Relaxed structures: Zn0.125Cd0.875Se/Zn0.25Mg0.75Se0.75Te0.25 on Zn0.25Cd0.75Se(001)

Each layer is strained to the substrate's lattice, and an alloy is one quasirandom cell.

Bulk Zn0.25Mg0.75Se0.75Te0.25, strained in its (001) plane (12 Mg, 12 Se, 4 Te and 4 Zn atoms), relaxed in r2SCAN+rVV10:
32
Lattice="8.4825 0 0 0 8.4825 0 0 0 11.9258" pbc="T T T"
Mg 4.355 8.461 0.526
Mg 8.392 8.454 0.593
Mg 4.265 4.267 0.683
Mg 8.457 4.268 0.722
Se 2.157 4.24 2.165
Se 6.327 4.247 2.184
Te 2.157 8.48 2.166
Se 6.342 8.475 2.154
Mg 6.249 2.12 3.64
Mg 6.25 6.362 3.634
Mg 2.238 2.228 3.779
Mg 2.263 6.252 3.755
Se 4.292 2.086 5.337
Te 8.443 2.21 5.32
Te 8.461 6.277 5.258
Se 4.299 6.392 5.301
Zn 4.318 8.456 6.696
Mg 4.265 4.268 6.785
Zn 8.469 4.28 6.932
Mg 8.342 8.453 6.871
Se 2.093 4.293 8.255
Se 6.392 4.307 8.258
Te 2.211 8.429 8.27
Se 6.236 8.412 8.293
Mg 6.356 2.146 9.647
Zn 2.122 6.265 9.735
Zn 6.343 6.326 9.662
Mg 2.12 2.236 9.796
Se 4.266 6.302 11.045
Se 8.447 6.324 11.046
Se 4.287 2.177 11.145
Se 8.434 2.155 11.163

A superlattice of the two layers (20 Cd, 20 Mg, 41 Se, 7 Te and 8 Zn atoms), relaxed in r2SCAN:
96
Lattice="8.4825 0 0 0 8.4825 0 0 0 36.2928" pbc="T T T"
Cd 4.269 0.035 0.706
Cd 4.31 4.205 0.726
Zn 8.453 0.047 0.895
Cd 8.428 4.215 0.914
Se 2.06 0.016 2.195
Se 6.419 0.125 2.311
Se 2.184 4.233 2.293
Se 6.306 4.122 2.456
Cd 2.14 2.096 3.824
Zn 6.361 2.087 3.83
Cd 2.135 6.392 3.788
Cd 6.355 6.405 3.8
Se 8.381 2.116 5.248
Se 4.359 2.101 5.28
Se 0.009 6.358 5.341
Se 4.239 6.365 5.372
Cd 4.26 0.02 6.899
Cd 8.469 0.023 6.858
Cd 4.264 4.207 6.897
Cd 8.471 4.211 6.867
Se 2.11 0.004 8.423
Se 2.109 4.235 8.453
Se 6.385 4.238 8.485
Se 6.378 8.478 8.456
Cd 2.093 2.102 10.011
Cd 6.398 2.101 10.029
Cd 2.089 6.38 10.023
Cd 6.394 6.375 10.036
Se 4.24 2.112 11.533
Se 0.01 2.002 11.634
Se 4.245 6.366 11.562
Se 8.479 6.485 11.665
Cd 4.272 0.014 13.123
Zn 8.468 0.022 13.1
Cd 0.003 4.23 13.06
Cd 4.259 4.224 13.095
Se 2.006 8.48 14.507
Se 6.492 0.106 14.593
Se 6.385 4.128 14.65
Se 2.118 4.242 14.617
Cd 2.083 2.083 16.125
Zn 6.414 2.117 16.052
Cd 2.077 6.397 16.123
Cd 6.411 6.363 16.051
Se 4.384 2.111 17.466
Se 8.349 2.142 17.59
Se 4.269 6.353 17.598
Se 8.459 6.331 17.722
Mg 4.384 0.027 18.945
Mg 8.347 0.028 19.039
Mg 4.268 4.195 18.98
Mg 8.469 4.2 19.149
Te 2.161 0.045 20.532
Se 2.196 4.202 20.516
Se 6.297 4.213 20.541
Se 6.326 0.016 20.596
Mg 6.242 2.137 22.049
Mg 6.242 6.336 21.98
Mg 2.275 6.256 22.058
Mg 2.268 2.234 22.167
Te 8.474 6.274 23.571
Se 4.287 6.389 23.634
Se 4.295 2.098 23.723
Te 8.46 2.207 23.677
Zn 4.313 8.448 25.039
Mg 4.255 4.284 25.132
Mg 8.347 8.437 25.203
Zn 8.473 4.289 25.26
Se 2.092 4.304 26.586
Se 6.39 4.305 26.578
Te 2.209 8.44 26.61
Se 6.241 8.416 26.621
Mg 6.345 2.152 27.976
Zn 6.34 6.324 27.974
Mg 2.119 2.257 28.122
Zn 2.127 6.271 28.064
Se 8.443 6.325 29.346
Se 4.27 6.285 29.366
Se 4.28 2.192 29.478
Se 8.429 2.164 29.468
Mg 4.334 8.451 30.738
Mg 8.373 8.452 30.793
Mg 8.452 4.279 30.934
Mg 4.261 4.272 30.958
Se 6.33 8.458 32.333
Se 2.114 4.272 32.391
Se 6.359 4.269 32.428
Te 2.136 8.447 32.357
Mg 6.282 2.094 33.801
Mg 2.202 2.218 33.916
Mg 6.272 6.393 33.865
Mg 2.192 6.26 34.009
Se 4.277 2.135 35.373
Te 8.45 2.041 35.5
Se 4.281 6.347 35.458
Te 8.424 6.459 35.589
